Relaxed structures from a DFT study of CHCHCHC adsorbed on Rh(111) precovered with 4.0 N per nm²

They can include metastable forms and reference structures, such as a clean host or a free molecule. Learned potentials proposed many of the starting structures, and made any amorphous part.

A slab (C4H3N4Rh64), relaxed in rev-vdW-DF2 with the first 32 atoms held:
75
Lattice="10.7803 0 0 -5.3901 9.336 0 0 0 22.5" pbc="T T F"
Rh 0 1.556 6
Rh 2.695 1.556 6
Rh 5.39 1.556 6
Rh 8.085 1.556 6
Rh -1.347 3.89 6
Rh 1.347 3.89 6
Rh 4.043 3.89 6
Rh 6.738 3.89 6
Rh -2.695 6.224 6
Rh 0 6.224 6
Rh 2.695 6.224 6
Rh 5.39 6.224 6
Rh -4.043 8.558 6
Rh -1.348 8.558 6
Rh 1.348 8.558 6
Rh 4.043 8.558 6
Rh 1.347 0.778 8.2
Rh 4.043 0.778 8.2
Rh 6.738 0.778 8.2
Rh 9.433 0.778 8.2
Rh 0 3.112 8.2
Rh 2.695 3.112 8.2
Rh 5.39 3.112 8.2
Rh 8.085 3.112 8.2
Rh -1.347 5.446 8.2
Rh 1.347 5.446 8.2
Rh 4.043 5.446 8.2
Rh 6.738 5.446 8.2
Rh -2.695 7.78 8.2
Rh 0 7.78 8.2
Rh 2.695 7.78 8.2
Rh 5.39 7.78 8.2
Rh 8.086 0.008 10.345
Rh 10.774 0.004 10.332
Rh 4.047 2.338 10.331
Rh -0.011 4.673 10.349
Rh 5.388 4.659 10.337
Rh -1.34 7.01 10.336
Rh 5.39 -0.001 10.379
Rh 1.351 2.337 10.378
Rh 6.722 2.331 10.383
Rh 9.425 2.333 10.411
Rh 2.701 4.66 10.384
Rh 8.086 4.659 10.378
Rh 1.357 7.005 10.38
Rh 4.036 7.01 10.394
Rh 6.738 6.991 10.377
Rh -2.686 9.332 10.387
Rh -2.712 6.202 12.55
Rh 2.691 6.211 12.52
Rh 2.667 1.522 12.592
Rh 5.357 1.517 12.607
Rh 0.022 1.585 12.618
Rh 8.041 1.604 12.635
Rh 1.333 3.887 12.55
Rh 6.759 3.891 12.621
Rh 5.385 6.25 12.597
Rh -4.027 8.536 12.606
Rh -1.354 8.521 12.636
Rh 1.311 8.539 12.615
Rh -1.371 3.854 12.711
Rh 4.022 3.888 12.739
Rh 0.077 6.194 12.692
Rh 4.03 8.556 12.733
N 0.114 0.061 13.717
N 7.939 0.064 13.719
N 3.999 2.197 13.723
N 5.478 4.749 13.718
C -1.355 6.998 13.827
C -0.082 4.741 14.128
H 0.752 4.241 14.677
C -2.053 6.073 14.666
C -1.367 4.796 14.775
H -2.865 6.353 15.342
H -1.647 4.086 15.56

A slab (C4H3N4Rh64), relaxed in rev-vdW-DF2 with the first 32 atoms held:
75
Lattice="10.7803 0 0 -5.3901 9.336 0 0 0 22.5" pbc="T T F"
Rh 0 1.556 6
Rh 2.695 1.556 6
Rh 5.39 1.556 6
Rh 8.085 1.556 6
Rh -1.347 3.89 6
Rh 1.347 3.89 6
Rh 4.043 3.89 6
Rh 6.738 3.89 6
Rh -2.695 6.224 6
Rh 0 6.224 6
Rh 2.695 6.224 6
Rh 5.39 6.224 6
Rh -4.043 8.558 6
Rh -1.348 8.558 6
Rh 1.348 8.558 6
Rh 4.043 8.558 6
Rh 1.347 0.778 8.2
Rh 4.043 0.778 8.2
Rh 6.738 0.778 8.2
Rh 9.433 0.778 8.2
Rh 0 3.112 8.2
Rh 2.695 3.112 8.2
Rh 5.39 3.112 8.2
Rh 8.085 3.112 8.2
Rh -1.347 5.446 8.2
Rh 1.347 5.446 8.2
Rh 4.043 5.446 8.2
Rh 6.738 5.446 8.2
Rh -2.695 7.78 8.2
Rh 0 7.78 8.2
Rh 2.695 7.78 8.2
Rh 5.39 7.78 8.2
Rh 6.721 2.333 10.329
Rh -0.002 4.677 10.337
Rh -1.345 7.005 10.348
Rh -5.386 9.334 10.318
Rh 5.395 0.003 10.402
Rh 8.075 0.01 10.367
Rh 1.354 2.331 10.372
Rh 4.046 2.334 10.352
Rh 9.422 2.345 10.408
Rh -2.684 4.652 10.381
Rh 2.691 4.667 10.375
Rh 5.384 4.651 10.372
Rh 1.345 7.009 10.368
Rh 4.055 7.007 10.358
Rh 6.74 6.995 10.372
Rh -2.685 9.325 10.389
Rh 1.295 3.847 12.528
Rh 1.379 8.504 12.535
Rh 2.655 1.509 12.586
Rh 8.099 1.528 12.592
Rh -0.003 1.568 12.615
Rh 6.763 3.875 12.595
Rh -2.767 6.178 12.573
Rh 5.394 6.17 12.641
Rh -4.049 8.513 12.605
Rh -1.355 8.518 12.623
Rh 4 8.563 12.604
Rh 5.378 1.519 12.738
Rh -1.336 3.889 12.693
Rh 0.084 6.202 12.688
Rh 2.712 6.245 12.662
Rh 3.987 3.889 12.807
N 6.858 2.369 13.712
N 5.373 9.322 13.667
N 3.887 2.237 13.77
N 4.045 5.545 13.815
C -1.365 7.002 13.816
C -0.071 4.761 14.124
H 0.771 4.261 14.661
C -2.047 6.077 14.67
C -1.352 4.806 14.777
H -2.843 6.359 15.364
H -1.633 4.083 15.55

A slab (C4H3N4Rh64), relaxed in rev-vdW-DF2 with the first 32 atoms held:
75
Lattice="10.7803 0 0 -5.3901 9.336 0 0 0 22.5" pbc="T T F"
Rh 0 1.556 6
Rh 2.695 1.556 6
Rh 5.39 1.556 6
Rh 8.085 1.556 6
Rh -1.347 3.89 6
Rh 1.347 3.89 6
Rh 4.043 3.89 6
Rh 6.738 3.89 6
Rh -2.695 6.224 6
Rh 0 6.224 6
Rh 2.695 6.224 6
Rh 5.39 6.224 6
Rh -4.043 8.558 6
Rh -1.348 8.558 6
Rh 1.348 8.558 6
Rh 4.043 8.558 6
Rh 1.347 0.778 8.2
Rh 4.043 0.778 8.2
Rh 6.738 0.778 8.2
Rh 9.433 0.778 8.2
Rh 0 3.112 8.2
Rh 2.695 3.112 8.2
Rh 5.39 3.112 8.2
Rh 8.085 3.112 8.2
Rh -1.347 5.446 8.2
Rh 1.347 5.446 8.2
Rh 4.043 5.446 8.2
Rh 6.738 5.446 8.2
Rh -2.695 7.78 8.2
Rh 0 7.78 8.2
Rh 2.695 7.78 8.2
Rh 5.39 7.78 8.2
Rh 9.432 2.324 10.341
Rh 5.389 4.666 10.322
Rh -1.345 7.011 10.335
Rh -5.39 9.335 10.325
Rh -0.004 9.33 10.338
Rh 2.697 0.009 10.404
Rh 8.096 0.01 10.382
Rh 1.339 2.336 10.395
Rh 4.043 2.331 10.373
Rh 6.737 2.332 10.377
Rh -2.693 4.676 10.382
Rh -0.004 4.663 10.378
Rh 2.687 4.675 10.383
Rh -4.04 7.003 10.382
Rh 1.334 7.013 10.363
Rh 4.044 6.994 10.384
Rh 2.693 1.592 12.544
Rh 2.638 6.253 12.538
Rh 5.399 1.593 12.599
Rh 8.087 1.593 12.628
Rh -1.365 3.922 12.569
Rh 3.974 3.863 12.626
Rh 6.737 3.889 12.605
Rh -2.712 6.221 12.597
Rh 0.034 6.174 12.612
Rh 5.376 6.227 12.612
Rh -4.024 8.544 12.599
Rh 4.022 8.504 12.637
Rh 1.407 8.573 12.616
Rh 0.021 1.548 12.686
Rh -1.334 8.559 12.735
Rh 1.359 3.876 12.75
N 5.519 0.098 13.71
N 5.347 4.649 13.661
N -1.348 6.859 13.708
N 5.415 9.213 13.715
C -1.376 2.389 13.832
C 1.166 3.89 14.696
C -1.244 3.253 14.939
H 2.073 4.18 15.245
C 0.006 3.743 15.425
H 8.639 3.435 15.543
H 0.016 4.078 16.47

A slab (C4H3N4Rh64), relaxed in rev-vdW-DF2 with the first 32 atoms held:
75
Lattice="10.7803 0 0 -5.3901 9.336 0 0 0 22.5" pbc="T T F"
Rh 0 1.556 6
Rh 2.695 1.556 6
Rh 5.39 1.556 6
Rh 8.085 1.556 6
Rh -1.347 3.89 6
Rh 1.347 3.89 6
Rh 4.043 3.89 6
Rh 6.738 3.89 6
Rh -2.695 6.224 6
Rh 0 6.224 6
Rh 2.695 6.224 6
Rh 5.39 6.224 6
Rh -4.043 8.558 6
Rh -1.348 8.558 6
Rh 1.348 8.558 6
Rh 4.043 8.558 6
Rh 1.347 0.778 8.2
Rh 4.043 0.778 8.2
Rh 6.738 0.778 8.2
Rh 9.433 0.778 8.2
Rh 0 3.112 8.2
Rh 2.695 3.112 8.2
Rh 5.39 3.112 8.2
Rh 8.085 3.112 8.2
Rh -1.347 5.446 8.2
Rh 1.347 5.446 8.2
Rh 4.043 5.446 8.2
Rh 6.738 5.446 8.2
Rh -2.695 7.78 8.2
Rh 0 7.78 8.2
Rh 2.695 7.78 8.2
Rh 5.39 7.78 8.2
Rh 4.04 2.329 10.317
Rh -0.007 4.678 10.345
Rh -1.343 7.007 10.347
Rh 4.04 7.014 10.347
Rh 5.385 9.332 10.345
Rh 1.353 2.335 10.378
Rh 6.729 2.329 10.373
Rh 9.428 2.33 10.4
Rh -2.686 4.663 10.363
Rh 2.693 4.66 10.372
Rh 5.392 4.658 10.371
Rh 1.362 7.014 10.396
Rh 6.726 7.006 10.379
Rh -2.68 9.332 10.39
Rh -0.003 9.332 10.382
Rh 2.698 9.333 10.352
Rh 6.756 3.897 12.537
Rh 2.689 1.538 12.605
Rh 5.388 1.539 12.609
Rh 0.022 1.603 12.61
Rh 8.048 1.621 12.626
Rh 1.321 3.894 12.556
Rh 4.04 3.888 12.602
Rh -2.755 6.186 12.566
Rh 2.688 6.164 12.605
Rh 5.406 6.16 12.613
Rh -1.355 8.516 12.644
Rh -4.01 8.566 12.61
Rh 1.305 8.565 12.619
Rh -1.378 3.869 12.697
Rh 0.052 6.203 12.683
Rh 4.046 8.549 12.831
N 0.187 0.126 13.745
N 7.886 0.128 13.743
N 4.037 2.331 13.677
N 4.042 6.774 13.75
C -1.38 6.998 13.836
C -0.093 4.747 14.114
H 0.75 4.25 14.655
C -2.068 6.064 14.675
C -1.373 4.79 14.774
H -2.865 6.341 15.37
H -1.641 4.075 15.559

A slab (C4H3N4Rh64), relaxed in rev-vdW-DF2 with the first 32 atoms held:
75
Lattice="10.7803 0 0 -5.3901 9.336 0 0 0 22.5" pbc="T T F"
Rh 0 1.556 6
Rh 2.695 1.556 6
Rh 5.39 1.556 6
Rh 8.085 1.556 6
Rh -1.347 3.89 6
Rh 1.347 3.89 6
Rh 4.043 3.89 6
Rh 6.738 3.89 6
Rh -2.695 6.224 6
Rh 0 6.224 6
Rh 2.695 6.224 6
Rh 5.39 6.224 6
Rh -4.043 8.558 6
Rh -1.348 8.558 6
Rh 1.348 8.558 6
Rh 4.043 8.558 6
Rh 1.347 0.778 8.2
Rh 4.043 0.778 8.2
Rh 6.738 0.778 8.2
Rh 9.433 0.778 8.2
Rh 0 3.112 8.2
Rh 2.695 3.112 8.2
Rh 5.39 3.112 8.2
Rh 8.085 3.112 8.2
Rh -1.347 5.446 8.2
Rh 1.347 5.446 8.2
Rh 4.043 5.446 8.2
Rh 6.738 5.446 8.2
Rh -2.695 7.78 8.2
Rh 0 7.78 8.2
Rh 2.695 7.78 8.2
Rh 5.39 7.78 8.2
Rh 8.08 0.009 10.33
Rh 4.046 2.327 10.35
Rh -0.01 4.675 10.345
Rh 5.391 4.658 10.341
Rh -1.339 7.013 10.336
Rh 5.394 0.004 10.373
Rh 10.771 0.004 10.353
Rh 1.347 2.339 10.371
Rh 6.729 2.33 10.387
Rh 9.422 2.343 10.399
Rh 2.704 4.652 10.375
Rh 8.086 4.662 10.379
Rh -4.03 6.987 10.364
Rh 1.351 7.007 10.383
Rh 4.029 6.996 10.373
Rh -2.691 9.331 10.393
Rh 1.34 3.931 12.531
Rh -2.721 6.219 12.547
Rh 2.696 6.198 12.517
Rh 5.357 1.523 12.601
Rh 8.092 1.602 12.625
Rh 6.763 3.898 12.613
Rh 5.393 6.303 12.601
Rh -1.318 8.515 12.627
Rh 4.027 8.537 12.602
Rh 1.323 8.556 12.617
Rh 0.012 1.578 12.655
Rh -1.362 3.857 12.707
Rh 4.023 3.891 12.719
Rh 0.077 6.202 12.697
Rh -4.085 8.548 12.657
Rh 2.651 1.511 12.766
N 8.073 0.004 13.669
N 5.485 4.777 13.69
N 1.208 0.709 13.82
N 4.093 2.25 13.769
C -1.359 7.005 13.825
C -0.092 4.748 14.132
H 0.74 4.241 14.673
C -2.057 6.087 14.671
C -1.373 4.812 14.785
H -2.868 6.373 15.345
H -1.657 4.101 15.566

A slab (N4Rh64), relaxed in rev-vdW-DF2 with the first 32 atoms held:
68
Lattice="10.7803 0 0 -5.3901 9.336 0 0 0 22.5" pbc="T T F"
Rh 0 1.556 6
Rh 2.695 1.556 6
Rh 5.39 1.556 6
Rh 8.085 1.556 6
Rh -1.347 3.89 6
Rh 1.347 3.89 6
Rh 4.043 3.89 6
Rh 6.738 3.89 6
Rh -2.695 6.224 6
Rh 0 6.224 6
Rh 2.695 6.224 6
Rh 5.39 6.224 6
Rh -4.043 8.558 6
Rh -1.348 8.558 6
Rh 1.348 8.558 6
Rh 4.043 8.558 6
Rh 1.347 0.778 8.2
Rh 4.043 0.778 8.2
Rh 6.738 0.778 8.2
Rh 9.433 0.778 8.2
Rh 0 3.112 8.2
Rh 2.695 3.112 8.2
Rh 5.39 3.112 8.2
Rh 8.085 3.112 8.2
Rh -1.347 5.446 8.2
Rh 1.347 5.446 8.2
Rh 4.043 5.446 8.2
Rh 6.738 5.446 8.2
Rh -2.695 7.78 8.2
Rh 0 7.78 8.2
Rh 2.695 7.78 8.2
Rh 5.39 7.78 8.2
Rh 10.777 -0.001 10.329
Rh 6.719 2.335 10.332
Rh 0 4.665 10.343
Rh 2.697 0.004 10.376
Rh 5.388 0.02 10.393
Rh 8.081 0.012 10.37
Rh 1.357 2.33 10.367
Rh 4.045 2.344 10.355
Rh 9.423 2.324 10.373
Rh 2.701 4.669 10.375
Rh 5.384 4.655 10.376
Rh 8.077 4.66 10.366
Rh -1.357 7.007 10.353
Rh 1.352 7.009 10.358
Rh 4.051 7.009 10.362
Rh 6.723 7.008 10.366
Rh -1.313 3.937 12.528
Rh 1.254 3.905 12.52
Rh -2.71 6.222 12.543
Rh 0.008 6.227 12.525
Rh -1.339 8.501 12.531
Rh 1.337 8.504 12.542
Rh 2.649 1.526 12.588
Rh 8.108 1.54 12.583
Rh -0.004 1.616 12.611
Rh 6.804 3.921 12.617
Rh 5.418 6.185 12.636
Rh -4.004 8.507 12.607
Rh 4.003 8.572 12.601
Rh 5.39 1.539 12.721
Rh 2.656 6.244 12.661
Rh 3.988 3.916 12.816
N 0.011 0.009 13.623
N 3.898 2.255 13.741
N 6.876 2.389 13.695
N 4.033 5.596 13.78
